Relaxed structures from a DFT study of the reaction H2(g) + CH3* → H* + CH4(g) (exchange with a surface group; the molecule's H atom bonds to the surface group's C atom, and the rest of the molecule stays on the surface) at a surface Ga atom on otherwise clean GaN(10-10)

They can include metastable forms and reference structures, such as a clean host or a free molecule. Learned potentials proposed many of the starting structures, and made any amorphous part.

A slab (CGa48H22N48), relaxed in r2SCAN+rVV10 with the first 48 atoms held:
119
Lattice="12.7076 0 0 0 10.3482 0 0 0 25" pbc="T T F"
H 0 4.658 6
H 3.177 4.658 6
H 6.354 4.658 6
H 9.531 4.658 6
H 0 9.832 6
H 3.177 9.832 6
H 6.354 9.832 6
H 9.531 9.832 6
H 0 2.281 6.529
H 3.177 2.281 6.529
H 6.354 2.281 6.529
H 9.531 2.281 6.529
H 0 7.455 6.529
H 3.177 7.455 6.529
H 6.354 7.455 6.529
H 9.531 7.455 6.529
Ga 0 0 7.483
Ga 3.177 0 7.483
Ga 6.354 0 7.483
Ga 9.531 0 7.483
N 0 1.949 7.483
N 3.177 1.949 7.483
N 6.354 1.949 7.483
N 9.531 1.949 7.483
Ga 0 5.174 7.483
Ga 3.177 5.174 7.483
Ga 6.354 5.174 7.483
Ga 9.531 5.174 7.483
N 0 7.123 7.483
N 3.177 7.123 7.483
N 6.354 7.123 7.483
N 9.531 7.123 7.483
Ga 1.589 2.587 8.4
Ga 4.765 2.587 8.4
Ga 7.942 2.587 8.4
Ga 11.119 2.587 8.4
N 1.589 4.536 8.4
N 4.765 4.536 8.4
N 7.942 4.536 8.4
N 11.119 4.536 8.4
Ga 1.589 7.761 8.4
Ga 4.765 7.761 8.4
Ga 7.942 7.761 8.4
Ga 11.119 7.761 8.4
N 1.589 9.71 8.4
N 4.765 9.71 8.4
N 7.942 9.71 8.4
N 11.119 9.71 8.4
N 1.598 1.932 10.224
N 4.767 1.923 10.213
N 7.933 1.932 10.223
N 11.118 1.926 10.222
Ga 1.588 5.127 10.243
Ga 4.766 5.137 10.233
Ga 7.943 5.127 10.244
Ga 11.118 5.13 10.25
N 1.588 7.094 10.22
N 4.765 7.1 10.221
N 7.942 7.093 10.22
N 11.119 7.096 10.221
Ga 1.588 10.317 10.244
Ga 4.765 10.312 10.243
Ga 7.943 10.318 10.242
Ga 11.119 10.309 10.245
Ga 0.005 2.584 11.106
Ga 3.203 2.568 11.143
Ga 6.331 2.569 11.149
Ga 9.523 2.584 11.111
Ga 0 7.761 11.106
Ga 3.174 7.771 11.098
Ga 6.357 7.769 11.098
Ga 9.53 7.76 11.106
N 0.003 4.522 11.169
N 3.19 4.516 11.159
N 6.342 4.517 11.16
N 9.527 4.523 11.17
N 0 9.697 11.163
N 3.175 9.7 11.159
N 6.357 9.699 11.158
N 9.529 9.696 11.162
N 0.001 1.908 12.999
N 3.203 1.929 12.997
N 6.332 1.931 12.999
N 9.529 1.909 12.996
Ga 3.142 5.124 13.021
Ga 6.395 5.122 13.023
N 0.001 7.078 12.999
N 3.174 7.07 12.99
N 6.357 7.07 12.991
N 9.527 7.078 12.999
Ga 0 5.13 13.095
Ga 9.523 5.128 13.097
Ga 0 10.31 13.087
Ga 3.174 10.335 13.08
Ga 6.356 10.336 13.074
Ga 9.532 10.311 13.08
Ga 1.607 2.712 13.627
Ga 11.118 2.725 13.631
Ga 1.59 7.906 13.629
Ga 4.766 7.911 13.592
Ga 7.94 7.908 13.629
Ga 11.118 7.9 13.633
Ga 7.926 2.704 13.659
N 1.597 4.511 13.897
N 4.766 4.502 13.859
N 7.933 4.511 13.909
N 11.117 4.516 13.898
N 1.592 9.694 13.888
N 4.767 9.688 13.859
N 7.939 9.698 13.893
N 11.117 9.691 13.891
Ga 4.768 2.523 14.047
H 4.765 4.824 14.827
H 7.995 1.232 15.565
H 7.999 1.92 15.881
C 4.749 2.048 15.945
H 5.108 1.029 16.086
H 3.729 2.097 16.338
H 5.364 2.731 16.536

A slab (CGa48H22N48), relaxed in r2SCAN+rVV10 with the first 48 atoms held:
119
Lattice="12.7076 0 0 0 10.3482 0 0 0 25" pbc="T T F"
H 0 4.658 6
H 3.177 4.658 6
H 6.354 4.658 6
H 9.531 4.658 6
H 0 9.832 6
H 3.177 9.832 6
H 6.354 9.832 6
H 9.531 9.832 6
H 0 2.281 6.529
H 3.177 2.281 6.529
H 6.354 2.281 6.529
H 9.531 2.281 6.529
H 0 7.455 6.529
H 3.177 7.455 6.529
H 6.354 7.455 6.529
H 9.531 7.455 6.529
Ga 0 0 7.483
Ga 3.177 0 7.483
Ga 6.354 0 7.483
Ga 9.531 0 7.483
N 0 1.949 7.483
N 3.177 1.949 7.483
N 6.354 1.949 7.483
N 9.531 1.949 7.483
Ga 0 5.174 7.483
Ga 3.177 5.174 7.483
Ga 6.354 5.174 7.483
Ga 9.531 5.174 7.483
N 0 7.123 7.483
N 3.177 7.123 7.483
N 6.354 7.123 7.483
N 9.531 7.123 7.483
Ga 1.589 2.587 8.4
Ga 4.765 2.587 8.4
Ga 7.942 2.587 8.4
Ga 11.119 2.587 8.4
N 1.589 4.536 8.4
N 4.765 4.536 8.4
N 7.942 4.536 8.4
N 11.119 4.536 8.4
Ga 1.589 7.761 8.4
Ga 4.765 7.761 8.4
Ga 7.942 7.761 8.4
Ga 11.119 7.761 8.4
N 1.589 9.71 8.4
N 4.765 9.71 8.4
N 7.942 9.71 8.4
N 11.119 9.71 8.4
N 1.598 1.931 10.224
N 4.767 1.923 10.213
N 7.933 1.932 10.223
N 11.118 1.926 10.222
Ga 1.587 5.127 10.244
Ga 4.766 5.137 10.233
Ga 7.943 5.127 10.244
Ga 11.118 5.13 10.25
N 1.588 7.093 10.22
N 4.765 7.1 10.221
N 7.942 7.093 10.22
N 11.119 7.096 10.221
Ga 1.588 10.316 10.244
Ga 4.765 10.312 10.243
Ga 7.943 10.318 10.242
Ga 11.119 10.31 10.245
Ga 0.005 2.584 11.107
Ga 3.203 2.568 11.143
Ga 6.332 2.569 11.149
Ga 9.523 2.584 11.111
Ga 0 7.761 11.106
Ga 3.174 7.771 11.098
Ga 6.358 7.77 11.097
Ga 9.53 7.76 11.105
N 0.002 4.522 11.169
N 3.19 4.516 11.159
N 6.342 4.517 11.16
N 9.528 4.523 11.169
N 0.001 9.697 11.163
N 3.175 9.7 11.159
N 6.357 9.7 11.158
N 9.529 9.696 11.161
N 0.002 1.907 12.999
N 3.203 1.929 12.997
N 6.332 1.931 13
N 9.529 1.909 12.996
Ga 3.142 5.124 13.021
Ga 6.395 5.121 13.023
N 0.001 7.077 12.999
N 3.174 7.069 12.99
N 6.357 7.07 12.99
N 9.528 7.078 12.998
Ga -0.001 5.129 13.096
Ga 9.524 5.128 13.097
Ga 0 10.309 13.087
Ga 3.174 10.334 13.08
Ga 6.356 10.336 13.074
Ga 9.532 10.311 13.08
Ga 1.607 2.711 13.627
Ga 11.118 2.723 13.631
Ga 1.59 7.905 13.629
Ga 4.766 7.911 13.592
Ga 7.94 7.907 13.628
Ga 11.118 7.9 13.633
Ga 7.927 2.702 13.662
N 1.597 4.51 13.897
N 4.766 4.502 13.859
N 7.933 4.511 13.908
N 11.117 4.514 13.899
N 1.592 9.693 13.888
N 4.767 9.687 13.859
N 7.939 9.697 13.893
N 11.117 9.69 13.891
Ga 4.767 2.524 14.046
H 4.766 4.824 14.827
H 7.997 1.233 15.548
H 8.013 1.92 15.867
C 4.745 2.058 15.947
H 5.044 1.02 16.089
H 3.737 2.178 16.354
H 5.411 2.706 16.521
